Relaxed surfaces of TiMgCs2Mo4O16 (P-1)

Miller indices refer to the conventional cell with roughly a = 11.3 Å, b = 5.7 Å, c = 8.1 Å, alpha = 90.0°, beta = 90.0°, gamma = 120.0°. A slab's termination, or an adsorbate's site, needn't be the most stable one. Unless it was free, the lattice is the bulk crystal's, which may come from another functional.

A (001) slab (4 Cs, 2 Mg, 8 Mo, 32 O and 2 Ti atoms), relaxed in r2SCAN with the first 22 atoms held:
48
Lattice="5.6677 0 0 0.0074 9.8265 0 0 0 32.5942" pbc="T T F"
O 5.403 1.524 13.351
O 4.408 4.311 13.443
O 4.444 8.808 13.38
O 1.499 9.267 13.41
O 1.585 3.826 13.463
O 2.578 6.558 13.47
Mo 0.015 3.232 13.967
Mo 2.847 8.202 13.962
O 5.663 3.181 15.696
O 2.866 8.232 15.68
Cs 2.849 4.89 16.297
Cs 0.019 9.803 16.297
O 2.832 1.548 16.914
O 0.035 6.599 16.898
Mo 2.852 1.578 18.632
Mo 0.016 6.548 18.627
O 3.121 3.222 19.124
O 4.113 5.954 19.131
O 4.2 0.513 19.184
O 1.255 0.972 19.215
O 1.291 5.469 19.152
O 0.296 8.256 19.243
Cs 2.829 4.915 8.474
O 2.811 1.705 8.811
O 0.037 6.461 8.794
Mo 2.85 1.602 10.523
Mo 0.005 6.555 10.529
O 4.094 5.966 11.027
O 4.193 0.528 11.071
O 1.264 0.995 11.128
O 3.118 3.24 11.06
O 1.279 5.481 11.077
O 0.293 8.248 11.129
Ti 0.013 9.823 12.216
Mg 2.845 4.898 12.289
Ti 0.021 9.805 20.326
Mg 2.86 4.887 20.398
O 5.383 1.492 21.437
O 1.6 3.749 21.533
O 4.468 8.775 21.5
O 1.522 9.27 21.504
O 4.451 4.311 21.555
O 2.563 6.567 21.616
Mo 0.031 3.202 22.07
Mo 2.858 8.207 22.079
O 0.034 3.013 23.79
O 2.863 8.365 23.805
Cs 0.015 0.035 24.23

A (001) slab (4 Cs, 2 Mg, 8 Mo, 32 O and 2 Ti atoms), relaxed in r2SCAN with the first 22 atoms held:
48
Lattice="5.6677 0 0 0.0074 9.8265 0 0 0 31.9931" pbc="T T F"
O 5.403 1.524 13.351
O 4.408 4.311 13.443
O 4.444 8.808 13.38
O 1.499 9.267 13.41
O 1.585 3.826 13.463
O 2.578 6.558 13.47
Mo 0.015 3.232 13.967
Mo 2.847 8.202 13.962
O 5.663 3.181 15.696
O 2.866 8.232 15.68
Cs 2.849 4.89 16.297
Cs 0.019 9.803 16.297
O 2.832 1.548 16.914
O 0.035 6.599 16.898
Mo 2.852 1.578 18.632
Mo 0.016 6.548 18.627
O 3.121 3.222 19.124
O 4.113 5.954 19.131
O 4.2 0.513 19.184
O 1.255 0.972 19.215
O 1.291 5.469 19.152
O 0.296 8.256 19.243
Cs 0.053 9.773 8.529
Cs 2.83 4.895 8.567
O 2.842 1.523 8.737
O 0.026 6.571 8.741
Mo 2.867 1.577 10.508
Mo 0.007 6.54 10.515
O 4.215 0.522 11.029
O 3.101 3.245 10.989
O 1.298 5.462 11.011
O 4.096 5.94 10.993
O 1.299 0.931 11.071
O 0.285 8.219 11.058
Mg 2.844 4.892 12.348
Ti 0.019 9.822 12.372
Mg 2.853 4.895 20.404
Ti 0.018 9.79 20.495
O 5.349 1.542 21.435
O 1.609 3.757 21.522
O 4.462 4.348 21.504
O 2.534 6.575 21.519
O 4.459 8.768 21.481
O 1.522 9.305 21.516
Mo 0.025 3.231 22.082
Mo 2.841 8.185 22.1
O 0.013 3.225 23.791
O 2.854 8.154 23.783

A (10-1) slab (4 Cs, 2 Mg, 8 Mo, 32 O and 2 Ti atoms), relaxed in r2SCAN with the first 20 atoms held:
48
Lattice="5.6677 0 0 -0.0005 12.751 0 0 0 28.9738" pbc="T T F"
O 1.275 5.007 12.41
O 4.098 5.395 12.703
Mo 0 6.174 12.691
Mg 2.838 3.792 12.963
Cs 0.003 10.168 12.963
Mo 0.007 1.411 13.234
O 1.577 2.189 13.223
O 4.4 2.577 13.516
O 0.28 7.1 14.253
O 2.824 10.988 14.438
O 5.655 0.272 14.536
O 2.57 4.294 14.965
O 4.191 8.746 15.532
O 1.247 9.081 15.848
Mo 2.844 9.919 15.783
Cs 2.841 1.209 16.087
Ti 0.007 7.585 16.087
O 4.436 6.088 16.326
Mo 2.839 5.25 16.39
O 1.491 6.423 16.641
O 2.756 3.727 8.284
O 2.748 9.393 8.488
O 4.343 1.439 9.072
O 1.345 1.477 9.412
Mo 2.873 2.465 9.422
O 4.283 11.6 9.584
Mo 2.778 10.575 9.72
O 1.258 11.599 9.671
Ti 5.606 0.217 9.845
Cs 2.821 6.596 10.03
O 3.077 3.218 10.97
O 2.82 9.719 11.212
O 0.016 7.297 11.356
O 5.432 0.455 11.607
O 3.139 10.882 17.178
O 5.631 2.046 17.345
O 2.856 4.209 17.748
O 5.408 8.134 17.833
O 1.419 12.716 18.7
Mo 0.026 1.075 18.822
O 4.18 0.149 18.967
Mg 2.864 11.432 19.126
Cs 0.03 4.89 19.381
O 1.468 9.951 19.449
Mo 5.638 9.046 19.461
O 4.276 10.095 19.781
O 0.204 2.166 20.161
O 0.053 7.806 20.642

A (-111) slab (6 Cs, 3 Mg, 12 Mo, 48 O and 3 Ti atoms), relaxed in r2SCAN with the first 38 atoms held:
72
Lattice="9.8265 0 0 -0.0197 9.8873 0 0 0 31.9698" pbc="T T F"
Mg 4.907 4.867 12.503
Cs -0.016 9.81 12.503
O 3.834 6.588 12.837
O 9.275 6.595 12.942
O 3.188 9.328 12.862
O 3.246 3.707 12.985
Mo 1.603 3.457 13.485
Mo 3.239 7.899 13.836
O 1.531 7.553 14.417
O 1.572 2.059 14.485
O 0.996 4.848 14.461
O 5.492 4.778 14.471
Cs 4.915 1.545 14.826
Ti -0.009 6.489 14.826
O 8.257 1.031 15.168
O 8.279 5.424 15.236
O 8.814 8.129 15.192
O 4.317 8.199 15.182
Mo 6.57 5.078 15.817
Mo 8.207 9.521 16.167
O 0.534 6.382 16.711
O 6.563 9.27 16.668
O 6.621 3.65 16.791
O 5.976 6.39 16.816
Cs -0.001 3.167 17.15
Mg 4.903 8.111 17.15
O 3.204 2.685 17.509
O 3.829 9.832 17.484
O 3.242 6.952 17.632
O 9.271 9.84 17.589
Mo 1.598 6.701 18.133
Mo 3.255 1.256 18.483
O 1.546 0.91 19.064
O 1.568 5.303 19.133
O 5.488 8.022 19.118
O 0.992 8.093 19.109
Cs 4.91 4.789 19.474
Ti -0.013 9.733 19.474
O 2.416 6.676 9.211
O 1.373 3.798 9.293
O 5.677 1.621 9.616
O 8.525 2.391 10.13
Mo 2.436 5.188 10.057
Cs 4.926 8.533 10.367
Ti 9.801 3.64 10.495
O 4.077 4.848 10.528
O 8.651 5.079 10.456
O 8.174 7.919 10.676
Mo 6.782 2.035 10.859
O 1.366 5.246 11.46
Mo 8.144 6.456 11.564
O 6.157 3.359 11.836
O 6.893 0.641 11.877
O 6.498 6.203 12.046
O 0.468 2.888 12.11
O 8.024 4.134 19.715
O 8.737 1.37 19.826
O 4.342 1.578 19.821
O 8.293 8.533 19.786
Mo 6.638 8.168 20.438
Mo 8.084 2.788 20.813
O 2.97 7.923 21.218
O 0.634 9.6 21.224
O 6.732 6.655 21.26
O 6.446 2.515 21.484
Mg 5.059 1.131 21.611
O 6.146 9.436 21.561
Cs 9.778 6.151 21.894
O 9.17 3.222 22.069
Mo 2.203 9.152 22.153
O 3.368 0.625 22.419
O 1.695 8.427 23.618
